Relaxed crystal structures

Ba2VF6 (P21/c), relaxed in r2SCAN+U:
{"group": "P2_1/c", "cell": {"a": 5.43, "b": 7.008, "c": 9.361, "beta": 120.17}, "sites": [["Ba", "4e", 0.2866, 0.0984, 0.7338], ["V", "2a", 0, 0, 0], ["F", "4e", 0.1573, 0.0388, 0.249], ["F", "4e", 0.1889, 0.7289, 0.0596], ["F", "4e", 0.36, 0.1458, 0.0408]]}

Ba16CrV7F48 (P-1), relaxed in r2SCAN+U:
{"group": "P-1", "cell": {"a": 10.851, "b": 14.08, "c": 9.374, "alpha": 90.18, "beta": 120.34, "gamma": 90.15}, "sites": [["Cr", "1a", 0, 0, 0], ["V", "1d", 0.5, 0, 0], ["V", "1c", 0, 0.5, 0], ["V", "1e", 0.5, 0.5, 0], ["V", "2i", -0.0012, 0.2498, 0.4987], ["V", "2i", 0.4955, 0.2495, 0.4958], ["Ba", "2i", 0.1456, 0.0501, 0.7314], ["Ba", "2i", 0.644, 0.0523, 0.7343], ["Ba", "2i", 0.1437, 0.5497, 0.7347], ["Ba", "2i", 0.6432, 0.5495, 0.7341], ["Ba", "2i", 0.3541, 0.3002, 0.764], ["Ba", "2i", 0.8548, 0.3023, 0.7608], ["Ba", "2i", 0.3586, 0.7992, 0.7685], ["Ba", "2i", 0.8628, 0.7973, 0.7734], ["F", "2i", 0.0728, 0.018, 0.239], ["F", "2i", 0.5784, 0.0192, 0.2489], ["F", "2i", 0.0803, 0.5161, 0.2501], ["F", "2i", 0.5798, 0.5193, 0.2494], ["F", "2i", 0.4188, 0.2695, 0.2474], ["F", "2i", 0.9187, 0.2694, 0.2503], ["F", "2i", 0.4295, 0.77, 0.2565], ["F", "2i", 0.9196, 0.7696, 0.2521], ["F", "2i", 0.1041, 0.8489, 0.0652], ["F", "2i", 0.5948, 0.865, 0.0606], ["F", "2i", 0.0942, 0.3653, 0.0564], ["F", "2i", 0.5928, 0.3646, 0.0584], ["F", "2i", 0.4016, 0.1138, 0.4348], ["F", "2i", 0.9049, 0.1139, 0.4404], ["F", "2i", 0.4091, 0.6148, 0.4424], ["F", "2i", 0.9073, 0.6145, 0.4408], ["F", "2i", 0.1731, 0.0703, 0.0366], ["F", "2i", 0.6811, 0.0718, 0.0419], ["F", "2i", 0.1809, 0.5725, 0.0418], ["F", "2i", 0.6808, 0.5724, 0.0415], ["F", "2i", 0.316, 0.3227, 0.4549], ["F", "2i", 0.8185, 0.3229, 0.4561], ["F", "2i", 0.3234, 0.8221, 0.4626], ["F", "2i", 0.8223, 0.8229, 0.4635]]}

Ba16V7MoF48 (P-1), relaxed in r2SCAN+U:
{"group": "P-1", "cell": {"a": 10.847, "b": 14.171, "c": 9.379, "alpha": 90.21, "beta": 120.3, "gamma": 90.12}, "sites": [["Mo", "1a", 0, 0, 0], ["V", "1d", 0.5, 0, 0], ["V", "1c", 0, 0.5, 0], ["V", "1e", 0.5, 0.5, 0], ["V", "2i", -0.0019, 0.2502, 0.4979], ["V", "2i", 0.4947, 0.2498, 0.4948], ["Ba", "2i", 0.1481, 0.0512, 0.7274], ["Ba", "2i", 0.6414, 0.0542, 0.7324], ["Ba", "2i", 0.1445, 0.55, 0.7354], ["Ba", "2i", 0.6424, 0.5496, 0.7343], ["Ba", "2i", 0.353, 0.3014, 0.7641], ["Ba", "2i", 0.8545, 0.3059, 0.7565], ["Ba", "2i", 0.3589, 0.7994, 0.7704], ["Ba", "2i", 0.8636, 0.7943, 0.7741], ["F", "2i", 0.0795, 0.0186, 0.2551], ["F", "2i", 0.5794, 0.0193, 0.2491], ["F", "2i", 0.0807, 0.5135, 0.2507], ["F", "2i", 0.5808, 0.5192, 0.2495], ["F", "2i", 0.4205, 0.2708, 0.2473], ["F", "2i", 0.9188, 0.2707, 0.2506], ["F", "2i", 0.4353, 0.7709, 0.2595], ["F", "2i", 0.9202, 0.7706, 0.2535], ["F", "2i", 0.1109, 0.836, 0.0658], ["F", "2i", 0.5928, 0.8651, 0.0626], ["F", "2i", 0.095, 0.3665, 0.0549], ["F", "2i", 0.5919, 0.3649, 0.0578], ["F", "2i", 0.4029, 0.114, 0.4342], ["F", "2i", 0.9053, 0.1147, 0.4383], ["F", "2i", 0.4106, 0.6146, 0.4424], ["F", "2i", 0.9089, 0.6146, 0.4396], ["F", "2i", 0.1825, 0.0771, 0.0408], ["F", "2i", 0.6826, 0.0697, 0.0423], ["F", "2i", 0.1812, 0.5718, 0.0427], ["F", "2i", 0.6809, 0.5717, 0.0413], ["F", "2i", 0.3152, 0.3233, 0.4538], ["F", "2i", 0.8166, 0.3228, 0.4523], ["F", "2i", 0.3235, 0.8207, 0.463], ["F", "2i", 0.8218, 0.8209, 0.4638]]}

Ba16BeV7F48 (P-1), relaxed in r2SCAN+U:
{"group": "P-1", "cell": {"a": 10.876, "b": 13.935, "c": 9.367, "alpha": 90.06, "beta": 120.55, "gamma": 90.32}, "sites": [["Be", "1a", 0, 0, 0], ["V", "1d", 0.5, 0, 0], ["V", "1c", 0, 0.5, 0], ["V", "1e", 0.5, 0.5, 0], ["V", "2i", -0.0009, 0.2486, 0.5004], ["V", "2i", 0.4959, 0.2486, 0.4971], ["Ba", "2i", 0.1401, 0.0477, 0.7389], ["Ba", "2i", 0.6485, 0.0499, 0.7389], ["Ba", "2i", 0.1427, 0.5494, 0.734], ["Ba", "2i", 0.6439, 0.5496, 0.7341], ["Ba", "2i", 0.355, 0.298, 0.7634], ["Ba", "2i", 0.8556, 0.2974, 0.7667], ["Ba", "2i", 0.359, 0.799, 0.7655], ["Ba", "2i", 0.864, 0.802, 0.7741], ["F", "2i", 0.0587, 0.0169, 0.2034], ["F", "2i", 0.5758, 0.019, 0.2485], ["F", "2i", 0.0795, 0.5197, 0.2494], ["F", "2i", 0.5788, 0.5195, 0.2496], ["F", "2i", 0.4162, 0.2673, 0.2472], ["F", "2i", 0.9181, 0.267, 0.2505], ["F", "2i", 0.4229, 0.7693, 0.2525], ["F", "2i", 0.9198, 0.7691, 0.249], ["F", "2i", 0.0936, 0.868, 0.0586], ["F", "2i", 0.5995, 0.8655, 0.0572], ["F", "2i", 0.093, 0.3636, 0.0582], ["F", "2i", 0.5937, 0.3639, 0.0588], ["F", "2i", 0.3988, 0.1132, 0.4352], ["F", "2i", 0.9032, 0.1121, 0.4441], ["F", "2i", 0.4071, 0.6152, 0.4423], ["F", "2i", 0.9054, 0.6149, 0.4419], ["F", "2i", 0.1519, 0.0567, 0.0297], ["F", "2i", 0.6787, 0.0751, 0.0417], ["F", "2i", 0.1803, 0.5736, 0.0408], ["F", "2i", 0.6807, 0.5736, 0.0419], ["F", "2i", 0.3165, 0.3216, 0.4561], ["F", "2i", 0.8208, 0.3228, 0.4612], ["F", "2i", 0.3236, 0.8242, 0.4612], ["F", "2i", 0.8246, 0.8267, 0.4633]]}

Ba16CuV7F48 (P-1), relaxed in r2SCAN+U:
{"group": "P-1", "cell": {"a": 10.908, "b": 14.023, "c": 9.382, "alpha": 90.2, "beta": 120.53, "gamma": 90.28}, "sites": [["Cu", "1a", 0, 0, 0], ["V", "1d", 0.5, 0, 0], ["V", "1c", 0, 0.5, 0], ["V", "1e", 0.5, 0.5, 0], ["V", "2i", -0.0017, 0.2502, 0.4984], ["V", "2i", 0.4966, 0.2489, 0.4965], ["Ba", "2i", 0.1347, 0.0504, 0.7365], ["Ba", "2i", 0.6561, 0.0495, 0.7387], ["Ba", "2i", 0.1432, 0.5492, 0.7352], ["Ba", "2i", 0.6447, 0.5498, 0.7352], ["Ba", "2i", 0.3536, 0.2982, 0.7629], ["Ba", "2i", 0.8572, 0.3019, 0.7625], ["Ba", "2i", 0.3563, 0.799, 0.7683], ["Ba", "2i", 0.8673, 0.802, 0.775], ["F", "2i", 0.0857, 0.015, 0.2493], ["F", "2i", 0.5629, 0.0236, 0.2404], ["F", "2i", 0.0804, 0.5158, 0.25], ["F", "2i", 0.5767, 0.5205, 0.2483], ["F", "2i", 0.4259, 0.271, 0.2526], ["F", "2i", 0.9159, 0.2688, 0.2494], ["F", "2i", 0.4308, 0.7714, 0.2594], ["F", "2i", 0.9195, 0.7665, 0.2519], ["F", "2i", 0.1041, 0.8482, 0.063], ["F", "2i", 0.5946, 0.8675, 0.0641], ["F", "2i", 0.0945, 0.3654, 0.0565], ["F", "2i", 0.5932, 0.365, 0.0579], ["F", "2i", 0.403, 0.1163, 0.4375], ["F", "2i", 0.9023, 0.1146, 0.4391], ["F", "2i", 0.4093, 0.6164, 0.4424], ["F", "2i", 0.906, 0.6142, 0.4426], ["F", "2i", 0.1775, 0.0755, 0.038], ["F", "2i", 0.6809, 0.0704, 0.0448], ["F", "2i", 0.1803, 0.5724, 0.0417], ["F", "2i", 0.68, 0.5729, 0.0417], ["F", "2i", 0.3177, 0.3199, 0.4547], ["F", "2i", 0.8201, 0.3244, 0.4572], ["F", "2i", 0.3237, 0.8201, 0.4636], ["F", "2i", 0.8251, 0.8244, 0.4618]]}
